Relaxed structures from a DFT study of these cases:
- HfCl4 adsorbed on a full inhibitor layer of butyl(dimethylamino)dimethylsilane (bound by SiMe2(nBu)(NMe2) + H* → SiC6H15* + C2H7N; 2.1 per nm²) on amorphous SiO2 with 4.1 OH per nm²
- the reaction O-H* + HfCl4 → O-HfCl3* + HCl at a full inhibitor layer of butyl(dimethylamino)dimethylsilane (bound by SiMe2(nBu)(NMe2) + H* → SiC6H15* + C2H7N; 2.1 per nm²) on amorphous SiO2 with 4.1 OH per nm²
- the reaction O-[C6H15Si]* + HfCl4 → O-HfCl3* + [C6H15Si]Cl at a full inhibitor layer of butyl(dimethylamino)dimethylsilane (bound by SiMe2(nBu)(NMe2) + H* → SiC6H15* + C2H7N; 2.1 per nm²) on amorphous SiO2 with 4.1 OH per nm²
- HfCl4 adsorbed on a full inhibitor layer of butyl(dimethylamino)dimethylsilane (bound by SiMe2(nBu)(NMe2) + H* → SiC6H15* + C2H7N; 2.1 per nm²), less one molecule per cell, on amorphous SiO2 with 4.1 OH per nm²
- the reaction O-H* + HfCl4 → O-HfCl3* + HCl at a full inhibitor layer of butyl(dimethylamino)dimethylsilane (bound by SiMe2(nBu)(NMe2) + H* → SiC6H15* + C2H7N; 2.1 per nm²), less one molecule per cell, on amorphous SiO2 with 4.1 OH per nm²
- the reaction O-[C6H15Si]* + HfCl4 → O-HfCl3* + [C6H15Si]Cl at a full inhibitor layer of butyl(dimethylamino)dimethylsilane (bound by SiMe2(nBu)(NMe2) + H* → SiC6H15* + C2H7N; 2.1 per nm²), less one molecule per cell, on amorphous SiO2 with 4.1 OH per nm²

They can include metastable forms and reference structures, such as a clean host or a free molecule. Learned potentials proposed many of the starting structures, and made any amorphous part.

A slab (C12Cl3H39HfO60Si31), relaxed in r2SCAN+rVV10 with the first 34 atoms held:
146
Lattice="12.0481 0 0 -0.1842 12.0409 0 0 0 30" pbc="T T F"
H 6.495 8.504 6
H 1.397 2.37 6.221
H 5.891 4.253 6.189
H 11.44 11.547 6.235
O 0.269 11.591 6.618
O 0.771 2.226 6.933
O 8.161 3.645 7.092
H 10.633 4.226 7.212
Si 6.606 3.958 7.436
Si 6.571 8.685 7.449
Si 0.771 0.764 7.654
O 7.192 10.182 7.744
H 2.94 4.14 7.884
Si 9.444 3.98 8.027
O 5.941 2.668 8.148
O 7.549 7.546 8.092
O 5.076 8.57 8.086
O 2.237 0.405 8.21
O 6.488 5.182 8.481
O 9.145 0.083 8.704
O 11.695 0.874 8.784
O 9.067 5.368 8.81
O 3.884 10.753 8.875
O 9.703 2.679 8.951
Si 7.654 6.183 8.968
Si 7.948 10.878 9.001
Si 3.326 0.06 9.346
Si 10.2 1.178 9.301
Si 4.285 9.267 9.312
O 8.806 9.659 9.647
O 2.968 8.441 9.835
O 6.863 11.426 10.101
O 5.329 9.28 10.562
O 2.308 11.819 10.685
Si 2.98 4.305 9.332
O 2.973 5.897 9.495
O 4.478 1.168 9.671
Si 5.351 2.537 9.664
O 4.348 3.749 9.983
O 1.766 3.596 10.147
O 7.325 6.465 10.522
Si 2.831 7.037 10.603
O 6.534 2.75 10.782
O 10.378 1.099 10.9
Si 9.202 9.504 11.22
O 1.397 6.818 11.333
O 10.688 10.037 11.481
O 4.12 7.053 11.605
Si 1.329 3.323 11.687
O 11.757 3.252 11.651
O 9.011 7.997 11.741
Si 7.115 11.523 11.703
O 7.98 0.919 11.814
Si 7.619 2.463 11.946
O 9.098 3.189 11.879
Si 4.972 8.412 11.928
Si 10.498 2.306 11.965
Si 7.674 7.103 11.96
Si 2.027 0.31 12.132
O 8.195 10.404 12.115
O 2.014 1.94 12.212
O 0.332 11.852 12.316
O 6.415 7.979 12.512
O 1.746 4.593 12.631
Si 1.191 6.123 12.797
Si 11.525 10.567 12.754
O 5.92 11.438 12.79
O 4.019 9.306 12.873
O 7.999 5.973 13.047
O 0.424 9.326 13.149
O 2.754 11.643 13.265
O 10.723 1.725 13.452
O 7.117 2.676 13.482
O 11.752 6.09 13.45
H 9.324 3.94 13.698
O 1.983 7.167 13.774
Si 3.369 10.311 13.968
O 10.572 11.119 13.964
H 4.078 2.523 14.085
O 8.599 0.552 14.319
Si 1.191 8.497 14.32
Si 10.22 0.541 14.444
H 3.799 4.23 14.431
Si 5.943 11.299 14.449
H 7.911 10.265 14.517
O 9.27 4.322 14.587
Si 8.552 5.801 14.564
Si 7.475 1.664 14.716
C 4.129 3.283 14.869
O 9.715 6.886 14.895
O 2.285 9.53 14.888
O 7.044 10.224 14.929
H 1.537 3.547 14.961
Si 11.302 6.573 14.978
O 4.525 10.77 14.969
O 6.212 0.756 15.08
H 5.176 3.406 15.151
H 4.629 6.9 15.336
O 0.049 7.967 15.327
H 5.7 8.314 15.335
H 1.5 1.861 15.416
O 7.394 5.812 15.637
H 8.498 3.333 15.681
C 1.774 2.858 15.781
H 2.701 5.828 15.898
O 10.559 0.903 15.969
O 8.078 2.486 15.996
C 5.227 7.562 15.968
C 3.277 2.911 16.072
O 11.655 5.489 16.089
H 3.606 1.951 16.482
H 4.551 8.08 16.651
Si 6.558 6.61 16.844
H 11.965 2.849 16.896
H 3.45 3.643 16.866
C 2.292 6.028 16.889
C 0.939 3.225 17.017
H 2.101 7.102 16.966
H 8.152 8.483 17.047
Si 0.738 5.072 17.252
H 5.176 4.682 17.361
Hf 9.586 1.471 17.576
H 3.065 5.788 17.621
C 7.739 7.739 17.73
H 1.337 2.733 17.91
C 5.918 5.249 17.938
Cl 7.774 0.079 17.994
H 6.747 4.555 18.109
H 8.567 7.178 18.171
Cl 9.42 3.704 18.312
H 7.234 8.279 18.535
H 11.703 6.529 18.928
C 0.172 5.566 18.952
H 4.611 6.515 19.125
Cl 11.072 0.692 19.186
C 5.318 5.69 19.276
H 5.845 2.87 19.43
H 3.755 4.216 19.427
H 11.561 4.838 19.42
H 1.05 5.687 19.592
H 6.115 6.093 19.911
C 4.609 4.561 20.025
C 5.515 3.377 20.339
H 6.409 3.704 20.878
H 5.004 2.64 20.96
H 4.189 4.96 20.954

A molecule (C6ClH15Si), relaxed in r2SCAN+rVV10:
23
C6ClH15Si
Si -1.135 0.825 -0.633
C -1.101 -0.415 -2.021
H -2.097 -0.529 -2.453
H -0.429 -0.072 -2.811
H -0.761 -1.397 -1.694
C -1.807 2.447 -1.249
H -2.781 2.315 -1.725
H -1.129 2.884 -1.987
H -1.923 3.161 -0.433
C 1.672 -2.284 1.796
C 1.103 -1.345 0.742
C 0.987 0.088 1.245
C 0.53 1.094 0.183
H 1.04 -2.294 2.687
H 2.672 -1.968 2.103
H 1.744 -3.308 1.428
H 0.114 -1.703 0.436
H 1.732 -1.367 -0.156
H 1.958 0.402 1.644
H 0.287 0.111 2.087
H 0.506 2.099 0.621
H 1.272 1.143 -0.625
Cl -2.454 0.115 0.815

A slab (C12Cl4H40HfO60Si31), relaxed in r2SCAN+rVV10 with the first 34 atoms held:
148
Lattice="12.0481 0 0 -0.1842 12.0409 0 0 0 27.5" pbc="T T F"
H 6.495 8.504 6
H 1.397 2.37 6.221
H 5.891 4.253 6.189
H 11.44 11.547 6.235
O 0.269 11.591 6.618
O 0.771 2.226 6.933
O 8.161 3.645 7.092
H 10.633 4.226 7.212
Si 6.606 3.958 7.436
Si 6.571 8.685 7.449
Si 0.771 0.764 7.654
O 7.192 10.182 7.743
H 2.94 4.14 7.884
Si 9.444 3.98 8.027
O 5.941 2.668 8.148
O 7.549 7.546 8.092
O 5.076 8.57 8.086
O 2.237 0.405 8.21
O 6.488 5.182 8.481
O 9.145 0.083 8.704
O 11.695 0.874 8.784
O 9.067 5.368 8.81
O 3.884 10.753 8.875
O 9.703 2.679 8.951
Si 7.654 6.183 8.968
Si 7.948 10.878 9
Si 3.326 0.06 9.347
Si 10.2 1.178 9.301
Si 4.285 9.267 9.312
O 8.806 9.659 9.647
O 2.968 8.441 9.835
O 6.863 11.426 10.101
O 5.329 9.28 10.562
O 2.308 11.819 10.685
Si 3.014 4.297 9.33
O 2.991 5.888 9.492
O 4.472 1.165 9.662
Si 5.363 2.516 9.664
O 4.385 3.749 9.991
O 1.804 3.568 10.126
O 7.328 6.452 10.528
Si 2.834 7.032 10.594
O 6.549 2.624 10.783
O 10.343 1.085 10.901
Si 9.189 9.479 11.218
O 1.386 6.822 11.3
O 11.739 3.267 11.537
O 10.667 10.034 11.478
O 4.119 7.043 11.597
Si 1.312 3.317 11.65
O 9.011 7.971 11.743
Si 7.094 11.49 11.708
O 9.058 3.167 11.837
Si 10.482 2.34 11.908
Si 4.964 8.407 11.923
O 7.979 0.857 12.025
Si 7.596 2.418 12.001
Si 7.666 7.086 11.973
Si 2.014 0.3 12.136
O 8.16 10.355 12.109
O 1.975 1.935 12.212
O 0.313 11.854 12.331
O 6.406 7.975 12.508
O 1.701 4.592 12.595
O 5.856 11.361 12.733
Si 1.155 6.125 12.759
Si 11.444 10.615 12.767
O 3.989 9.283 12.86
O 7.965 5.976 13.087
O 0.303 9.383 13.265
O 2.739 11.627 13.268
O 10.76 1.822 13.406
O 11.706 6.1 13.388
O 7.072 2.762 13.489
H 9.318 3.901 13.585
H 3.913 3.557 13.744
O 1.93 7.177 13.742
O 10.381 11.244 13.854
Si 3.366 10.293 13.969
Si 1.147 8.495 14.336
Si 10.259 0.69 14.438
H 7.956 10.292 14.405
Si 5.948 11.309 14.394
O 9.316 4.234 14.492
Si 8.576 5.682 14.565
O 8.736 1.009 14.794
C 3.932 3.381 14.821
Si 7.358 1.903 14.873
Si 11.304 6.512 14.945
H 5.443 7.819 14.926
O 2.284 9.496 14.88
O 7.119 10.311 14.877
O 4.553 10.733 14.948
O 6.223 0.764 14.968
H 4.187 2.333 14.99
O 9.707 6.786 14.956
H 1.815 3.072 15.058
H 4.741 3.985 15.24
H 2.306 4.743 15.229
H 4.434 6.395 15.235
O 0.036 7.901 15.343
C 2.6 3.717 15.476
O 7.437 5.612 15.689
C 5.038 7.174 15.709
O 11.188 0.887 15.804
H 11.453 1.809 15.938
O 11.773 5.38 15.971
H 7.39 3.781 16.079
O 7.275 2.822 16.175
H 4.38 7.792 16.325
Si 6.444 6.503 16.722
H 7.644 8.652 16.689
Cl 10.082 10.153 16.766
Cl 1.641 12.029 16.913
C 2.635 3.551 16.991
H 2.32 6.713 17.032
H 3.097 2.588 17.232
H 0.607 2.852 17.246
H 3.291 4.317 17.417
C 7.433 7.892 17.442
H 5.473 4.407 17.53
Si 0.359 5.275 17.516
C 1.256 3.64 17.648
C 1.558 6.668 17.814
Hf 11.532 11.684 17.751
H 8.381 7.548 17.86
H 1.059 7.637 17.858
C 5.91 5.284 18.022
H 6.872 8.378 18.245
H 7.866 4.419 18.366
H 10.268 4.538 18.515
H 5.098 5.734 18.61
H 10.432 6.299 18.573
H 1.334 3.408 18.717
C 10.972 5.355 18.691
Cl 10.675 1.428 18.827
H 2.074 6.515 18.767
C 7.036 4.827 18.956
H 6.197 2.907 19.403
H 7.445 5.688 19.498
Cl 0.072 10.401 19.595
H 11.301 5.292 19.731
C 6.588 3.767 19.956
H 8.542 2.901 20.306
H 5.753 4.163 20.545
C 7.714 3.325 20.879
H 8.107 4.169 21.452
H 7.38 2.567 21.588

A slab (C12Cl4H40HfO60Si31), relaxed in r2SCAN+rVV10 with the first 34 atoms held:
148
Lattice="12.0481 0 0 -0.1842 12.0409 0 0 0 27.5" pbc="T T F"
H 6.495 8.504 6
H 1.397 2.37 6.221
H 5.891 4.253 6.189
H 11.44 11.547 6.235
O 0.269 11.591 6.618
O 0.771 2.226 6.933
O 8.161 3.645 7.092
H 10.633 4.226 7.212
Si 6.606 3.958 7.436
Si 6.571 8.685 7.449
Si 0.771 0.764 7.654
O 7.192 10.182 7.743
H 2.94 4.14 7.884
Si 9.444 3.98 8.027
O 5.941 2.668 8.148
O 7.549 7.546 8.092
O 5.076 8.57 8.086
O 2.237 0.405 8.21
O 6.488 5.182 8.481
O 9.145 0.083 8.704
O 11.695 0.874 8.784
O 9.067 5.368 8.81
O 3.884 10.753 8.875
O 9.703 2.679 8.951
Si 7.654 6.183 8.968
Si 7.948 10.878 9
Si 3.326 0.06 9.347
Si 10.2 1.178 9.301
Si 4.285 9.267 9.312
O 8.806 9.659 9.647
O 2.968 8.441 9.835
O 6.863 11.426 10.101
O 5.329 9.28 10.562
O 2.308 11.819 10.685
Si 3.019 4.305 9.332
O 3.013 5.897 9.492
O 4.469 1.164 9.659
Si 5.365 2.512 9.669
O 4.385 3.746 9.989
O 1.8 3.611 10.147
O 7.305 6.458 10.518
Si 2.842 7.034 10.596
O 6.525 2.599 10.814
O 10.358 1.101 10.901
Si 9.181 9.458 11.213
O 1.397 6.82 11.306
O 10.672 9.996 11.44
O 11.717 3.302 11.535
O 4.116 7.053 11.613
Si 1.284 3.34 11.658
O 8.999 7.952 11.748
Si 7.104 11.494 11.708
O 9.037 3.173 11.753
Si 10.453 2.377 11.904
Si 4.968 8.415 11.929
O 7.996 0.851 12.045
Si 7.614 2.421 12.007
Si 7.654 7.061 11.969
Si 2.002 0.314 12.122
O 8.157 10.341 12.106
O 1.945 1.946 12.201
O 0.308 11.85 12.313
O 6.407 7.965 12.516
O 1.656 4.6 12.642
Si 11.441 10.599 12.718
O 5.861 11.369 12.733
Si 1.139 6.148 12.768
O 3.994 9.302 12.864
O 7.936 5.903 13.042
O 0.322 9.383 13.221
O 2.726 11.654 13.269
O 10.769 1.817 13.387
O 11.677 6.176 13.367
O 7.137 2.744 13.517
H 3.732 3.83 13.767
O 1.917 7.187 13.766
O 10.362 11.217 13.786
H 4.405 2.205 13.937
Si 3.365 10.321 13.962
Si 1.144 8.524 14.326
H 7.89 10.16 14.299
Si 10.301 0.665 14.404
Si 5.963 11.303 14.392
C 4.053 3.077 14.489
O 9.363 4.258 14.512
Si 8.556 5.675 14.521
O 9.619 6.879 14.846
O 7.106 10.261 14.849
O 8.819 0.997 14.88
Si 7.435 1.887 14.892
H 2.125 2.207 14.902
Si 11.217 6.625 14.891
H 5.353 7.814 14.862
O 2.273 9.532 14.875
O 4.545 10.775 14.945
O 6.304 0.74 14.993
H 4.906 3.486 15.035
H 4.443 6.296 14.969
H 10.074 4.193 15.164
O -0.001 7.965 15.328
H 2.002 4.631 15.351
C 2.931 2.717 15.45
H 0.182 0.935 15.559
O 7.396 5.602 15.63
C 4.941 7.074 15.551
O 11.293 0.773 15.743
O 11.542 5.456 15.944
H 7.395 3.781 16.061
C 2.352 3.947 16.136
H 3.292 2.004 16.198
O 7.342 2.82 16.188
H 4.188 7.584 16.158
Si 6.31 6.422 16.622
H 0.521 2.928 16.706
H 3.157 4.482 16.652
H 7.466 8.592 16.72
Cl 9.877 10.103 16.794
C 1.218 3.663 17.129
H 2.101 6.801 17.066
H 5.397 4.253 17.323
Si 0.23 5.212 17.436
C 7.214 7.815 17.443
Cl 1.356 11.89 17.351
C 1.352 6.639 17.844
C 5.735 5.149 17.857
H 8.137 7.478 17.921
Hf 11.105 11.756 17.855
H 1.609 3.215 18.048
H 0.799 7.57 17.982
H 6.59 8.277 18.213
H 10.163 4.335 18.366
H 7.742 4.503 18.374
H 4.85 5.539 18.376
Cl 10.032 1.572 18.47
C 10.909 5.067 18.679
H 10.408 6.031 18.805
H 1.884 6.426 18.775
C 6.805 4.758 18.884
H 6.267 2.699 19.119
H 7.035 5.621 19.519
H 11.281 4.756 19.658
C 6.401 3.578 19.759
Cl 11.343 10.756 19.936
H 5.424 3.784 20.211
H 8.408 3.089 20.414
C 7.424 3.283 20.846
H 7.145 2.409 21.437
H 7.524 4.13 21.529

A slab (C12Cl4H40HfO60Si31), relaxed in r2SCAN+rVV10 with the first 34 atoms held:
148
Lattice="12.0481 0 0 -0.1842 12.0409 0 0 0 27.5" pbc="T T F"
H 6.495 8.504 6
H 1.397 2.37 6.221
H 5.891 4.253 6.189
H 11.44 11.547 6.235
O 0.269 11.591 6.618
O 0.771 2.226 6.933
O 8.161 3.645 7.092
H 10.633 4.226 7.212
Si 6.606 3.958 7.436
Si 6.571 8.685 7.449
Si 0.771 0.764 7.654
O 7.192 10.182 7.743
H 2.94 4.14 7.884
Si 9.444 3.98 8.027
O 5.941 2.668 8.148
O 7.549 7.546 8.092
O 5.076 8.57 8.086
O 2.237 0.405 8.21
O 6.488 5.182 8.481
O 9.145 0.083 8.704
O 11.695 0.874 8.784
O 9.067 5.368 8.81
O 3.884 10.753 8.875
O 9.703 2.679 8.951
Si 7.654 6.183 8.968
Si 7.948 10.878 9
Si 3.326 0.06 9.347
Si 10.2 1.178 9.301
Si 4.285 9.267 9.312
O 8.806 9.659 9.647
O 2.968 8.441 9.835
O 6.863 11.426 10.101
O 5.329 9.28 10.562
O 2.308 11.819 10.685
Si 3.013 4.298 9.331
O 2.995 5.891 9.491
O 4.467 1.165 9.658
Si 5.362 2.514 9.666
O 4.382 3.747 9.99
O 1.798 3.582 10.133
O 7.317 6.452 10.523
Si 2.84 7.033 10.592
O 6.525 2.603 10.804
O 10.355 1.106 10.901
Si 9.183 9.464 11.216
O 1.393 6.829 11.301
O 11.721 3.306 11.536
O 10.67 10.008 11.456
O 4.121 7.044 11.6
Si 1.29 3.331 11.652
Si 7.1 11.495 11.708
O 9.029 3.179 11.75
O 9.006 7.957 11.75
Si 10.448 2.388 11.898
Si 4.972 8.406 11.925
Si 7.605 2.429 12.003
Si 7.667 7.059 11.975
Si 2.005 0.306 12.128
O 7.982 0.857 12.051
O 8.159 10.348 12.104
O 1.946 1.94 12.211
O 0.311 11.843 12.336
O 6.409 7.953 12.515
O 1.688 4.6 12.611
Si 11.429 10.604 12.745
O 5.855 11.359 12.729
Si 1.154 6.139 12.757
O 3.994 9.286 12.863
O 7.969 5.913 13.057
O 0.286 9.378 13.268
O 2.733 11.641 13.269
O 10.754 1.83 13.381
O 11.694 6.142 13.365
O 7.101 2.765 13.502
H 3.807 3.318 13.832
O 1.923 7.184 13.756
O 10.346 11.237 13.806
Si 3.369 10.306 13.962
Si 1.142 8.509 14.339
Si 10.272 0.694 14.404
H 7.946 10.255 14.388
Si 5.957 11.308 14.388
O 9.344 4.22 14.527
Si 8.571 5.657 14.54
O 8.786 1.026 14.875
Si 7.394 1.911 14.881
C 3.801 3.2 14.917
Si 11.266 6.56 14.905
O 9.668 6.818 14.899
H 5.408 7.87 14.902
O 2.275 9.519 14.876
O 7.112 10.288 14.867
O 4.55 10.757 14.945
O 6.268 0.758 14.965
H 4.09 2.173 15.149
H 1.674 2.884 15.059
H 4.443 6.39 15.057
H 10.054 4.128 15.176
H 2.153 4.552 15.244
H 4.576 3.855 15.323
O 0.025 7.913 15.352
H 0.155 0.943 15.544
C 2.441 3.53 15.513
O 7.4 5.612 15.638
C 4.988 7.155 15.615
O 11.26 0.834 15.743
O 11.648 5.369 15.92
H 7.339 3.796 16.066
O 7.273 2.835 16.18
H 4.274 7.702 16.236
Si 6.365 6.468 16.655
H 7.564 8.617 16.722
H 2.303 6.519 16.919
Cl 9.906 10.159 16.887
C 2.401 3.371 17.028
H 0.302 2.834 17.154
H 2.797 2.385 17.291
Cl 1.325 11.937 17.286
H 5.38 4.346 17.398
C 7.32 7.842 17.449
H 3.083 4.098 17.48
Si 0.246 5.245 17.472
C 0.998 3.542 17.62
C 1.559 6.542 17.72
H 1.141 7.548 17.769
C 5.779 5.226 17.914
H 8.248 7.487 17.902
Hf 11.077 11.896 17.869
H 6.724 8.31 18.238
Cl 9.906 1.682 18.39
H 7.733 4.411 18.388
H 10.104 4.728 18.506
H 4.929 5.666 18.453
H 10.422 6.47 18.507
C 10.878 5.486 18.649
H 1.007 3.285 18.686
H 2.084 6.35 18.66
C 6.847 4.781 18.92
H 6.109 2.801 19.266
H 7.185 5.643 19.508
H 11.21 5.425 19.688
C 6.358 3.686 19.861
Cl 11.374 11.036 20.003
H 5.426 4.014 20.334
H 8.319 2.995 20.477
C 7.382 3.328 20.929
H 7.024 2.525 21.576
H 7.606 4.191 21.561

A slab (C12H40O60Si31), relaxed in r2SCAN+rVV10 with the first 34 atoms held:
143
Lattice="12.0481 0 0 -0.1842 12.0409 0 0 0 30" pbc="T T F"
H 6.495 8.504 6
H 1.397 2.37 6.221
H 5.891 4.253 6.189
H 11.44 11.547 6.235
O 0.269 11.591 6.618
O 0.771 2.226 6.933
O 8.161 3.645 7.092
H 10.633 4.226 7.212
Si 6.606 3.958 7.436
Si 6.571 8.685 7.449
Si 0.771 0.764 7.654
O 7.192 10.182 7.744
H 2.94 4.14 7.884
Si 9.444 3.98 8.027
O 5.941 2.668 8.148
O 7.549 7.546 8.092
O 5.076 8.57 8.086
O 2.237 0.405 8.21
O 6.488 5.182 8.481
O 9.145 0.083 8.704
O 11.695 0.874 8.784
O 9.067 5.368 8.81
O 3.884 10.753 8.875
O 9.703 2.679 8.951
Si 7.654 6.183 8.968
Si 7.948 10.878 9.001
Si 3.326 0.06 9.346
Si 10.2 1.178 9.301
Si 4.285 9.267 9.312
O 8.806 9.659 9.647
O 2.968 8.441 9.835
O 6.863 11.426 10.101
O 5.329 9.28 10.562
O 2.308 11.819 10.685
Si 3.014 4.3 9.331
O 3.006 5.894 9.486
O 4.469 1.164 9.658
Si 5.363 2.514 9.667
O 4.382 3.747 9.988
O 1.798 3.6 10.142
O 7.305 6.458 10.519
Si 2.844 7.031 10.589
O 6.524 2.61 10.806
O 10.356 1.095 10.899
Si 9.177 9.468 11.219
O 1.399 6.824 11.3
O 11.717 3.296 11.531
O 10.658 10.01 11.484
O 4.12 7.046 11.604
O 9.04 3.176 11.733
Si 1.281 3.327 11.654
O 8.997 7.959 11.748
Si 7.096 11.501 11.706
Si 10.451 2.371 11.906
Si 4.969 8.409 11.925
O 7.984 0.858 12.033
Si 7.618 2.43 11.993
Si 7.657 7.064 11.967
Si 1.996 0.303 12.127
O 8.143 10.343 12.11
O 1.941 1.936 12.201
O 0.309 11.824 12.327
O 6.405 7.96 12.519
O 1.663 4.595 12.627
O 5.85 11.372 12.728
Si 1.153 6.141 12.756
Si 11.427 10.601 12.773
O 3.995 9.285 12.871
O 7.954 5.914 13.043
O 0.28 9.359 13.28
O 2.731 11.639 13.263
O 10.754 1.821 13.386
O 11.691 6.169 13.36
O 7.142 2.764 13.5
H 3.793 4.063 13.685
H 4.595 2.495 13.776
O 1.929 7.18 13.758
O 10.377 11.217 13.868
Si 3.365 10.311 13.96
Si 1.147 8.501 14.345
H 7.868 10.196 14.252
C 4.202 3.32 14.371
Si 5.951 11.324 14.386
Si 10.326 0.698 14.455
O 9.354 4.231 14.492
Si 8.578 5.66 14.512
O 8.789 0.986 14.831
H 2.39 2.248 14.83
O 7.119 10.306 14.848
Si 7.43 1.891 14.865
H 5.046 3.782 14.889
Si 11.253 6.57 14.897
O 9.657 6.842 14.871
O 2.272 9.524 14.883
O 4.544 10.769 14.946
O 6.267 0.769 14.973
H 4.529 6.511 15.025
H 5.479 8.009 14.966
H 10.118 4.16 15.08
H 2.039 4.654 15.294
C 3.149 2.839 15.355
O 0.044 7.893 15.379
O 7.414 5.606 15.622
C 5.059 7.251 15.63
O 11.306 0.921 15.73
O 11.564 5.344 15.89
H 7.395 3.776 16.044
H 3.606 2.167 16.091
C 2.449 3.99 16.065
O 7.344 2.817 16.174
H 4.329 7.752 16.271
H 11.338 0.247 16.41
H 0.763 2.723 16.535
H 3.182 4.592 16.613
Si 6.418 6.494 16.641
H 7.823 8.521 16.714
C 1.332 3.533 17.009
H 5.346 4.409 17.294
Si 0.128 4.894 17.383
C 7.462 7.801 17.451
H 1.799 6.712 17.562
H 1.752 3.111 17.929
H 10.175 3.523 17.851
C 5.779 5.24 17.866
H 8.325 7.365 17.96
C 0.952 6.37 18.161
H 6.88 8.356 18.192
H 7.737 4.399 18.255
H 0.264 7.21 18.274
C 10.722 4.309 18.381
H 4.947 5.674 18.435
H 10.021 5.121 18.588
C 6.844 4.688 18.819
H 6.045 2.707 18.901
H 1.329 6.11 19.154
H 11.039 3.897 19.343
H 7.166 5.475 19.512
C 6.374 3.473 19.61
H 8.331 2.604 19.918
H 5.496 3.746 20.206
C 7.464 2.907 20.51
H 7.117 2.034 21.065
H 7.803 3.651 21.236

A slab (C12H40O60Si31), relaxed in r2SCAN+rVV10 with the first 34 atoms held:
143
Lattice="12.0481 0 0 -0.1842 12.0409 0 0 0 30" pbc="T T F"
H 6.495 8.504 6
H 1.397 2.37 6.221
H 5.891 4.253 6.189
H 11.44 11.547 6.235
O 0.269 11.591 6.618
O 0.771 2.226 6.933
O 8.161 3.645 7.092
H 10.633 4.226 7.212
Si 6.606 3.958 7.436
Si 6.571 8.685 7.449
Si 0.771 0.764 7.654
O 7.192 10.182 7.744
H 2.94 4.14 7.884
Si 9.444 3.98 8.027
O 5.941 2.668 8.148
O 7.549 7.546 8.092
O 5.076 8.57 8.086
O 2.237 0.405 8.21
O 6.488 5.182 8.481
O 9.145 0.083 8.704
O 11.695 0.874 8.784
O 9.067 5.368 8.81
O 3.884 10.753 8.875
O 9.703 2.679 8.951
Si 7.654 6.183 8.968
Si 7.948 10.878 9.001
Si 3.326 0.06 9.346
Si 10.2 1.178 9.301
Si 4.285 9.267 9.312
O 8.806 9.659 9.647
O 2.968 8.441 9.835
O 6.863 11.426 10.101
O 5.329 9.28 10.562
O 2.308 11.819 10.685
Si 3.018 4.298 9.331
O 3.013 5.891 9.48
O 4.474 1.162 9.661
Si 5.365 2.513 9.664
O 4.386 3.744 9.992
O 1.804 3.589 10.139
O 7.329 6.446 10.53
Si 2.846 7.028 10.586
O 6.554 2.62 10.779
O 10.34 1.082 10.899
Si 9.19 9.48 11.22
O 1.401 6.807 11.29
O 11.733 3.268 11.535
O 10.662 10.033 11.499
O 4.127 7.041 11.596
Si 1.304 3.318 11.658
O 9.014 7.969 11.738
Si 7.091 11.49 11.707
O 9.059 3.164 11.841
Si 10.482 2.33 11.917
Si 4.967 8.408 11.922
O 7.974 0.854 12.034
Si 7.598 2.417 12
Si 7.67 7.087 11.971
Si 2.002 0.291 12.136
O 8.148 10.346 12.109
O 1.959 1.926 12.204
O 0.312 11.827 12.349
O 6.411 7.977 12.505
O 1.698 4.586 12.619
O 5.848 11.36 12.729
Si 1.166 6.127 12.753
Si 11.419 10.611 12.805
O 3.989 9.278 12.863
O 7.971 5.989 13.097
O 0.259 9.364 13.315
O 2.741 11.626 13.265
O 10.764 1.808 13.402
O 11.705 6.125 13.358
O 7.061 2.769 13.482
H 9.306 3.878 13.604
O 1.934 7.183 13.738
H 3.722 2.764 13.937
O 10.357 11.239 13.883
Si 3.365 10.293 13.965
H 7.923 10.269 14.315
Si 1.142 8.487 14.357
Si 5.948 11.319 14.388
Si 10.295 0.705 14.492
O 9.29 4.222 14.507
Si 8.577 5.68 14.57
O 8.756 1.063 14.816
H 3.888 4.304 14.777
Si 7.365 1.915 14.867
C 3.689 3.238 14.918
Si 11.323 6.479 14.928
H 4.649 6.694 14.929
O 2.278 9.504 14.884
O 7.135 10.333 14.866
O 4.552 10.742 14.946
O 6.23 0.771 14.963
H 1.539 3.454 15.022
O 9.726 6.762 14.981
H 5.679 8.139 14.96
O 0.067 7.845 15.386
H 4.502 2.82 15.516
C 2.351 3.018 15.612
C 5.176 7.397 15.58
H 2.141 1.944 15.682
O 7.435 5.633 15.699
O 11.222 0.779 15.812
O 11.802 5.274 15.867
H 7.333 3.8 16.06
O 7.223 2.842 16.165
H 4.431 7.925 16.18
H 11.245 1.616 16.282
Si 6.412 6.549 16.672
H 7.944 8.472 16.889
C 2.338 3.613 17.016
H 2.616 4.674 16.954
H 5.14 4.548 17.153
H 9.714 3.523 17.317
H 0.567 2.47 17.495
Si 11.819 4.846 17.472
H 3.131 3.136 17.602
C 7.458 7.784 17.585
C 0.989 3.454 17.734
H 9.404 5.178 17.821
C 5.575 5.323 17.795
C 10.093 4.337 17.942
H 1.33 6.636 18.184
H 8.231 7.301 18.187
H 4.718 5.822 18.268
H 11.71 7.19 18.272
H 6.839 8.384 18.258
H 7.346 4.238 18.411
C 0.315 6.333 18.453
H 1.141 3.428 18.821
H 5.402 2.795 18.886
C 6.446 4.662 18.866
H 10.035 4.017 18.985
H 0.302 6.122 19.525
C 5.724 3.547 19.614
H 6.793 5.417 19.582
H 4.812 3.948 20.071
H 7.494 2.461 20.223
C 6.599 2.894 20.675
H 6.072 2.095 21.198
H 6.924 3.624 21.42
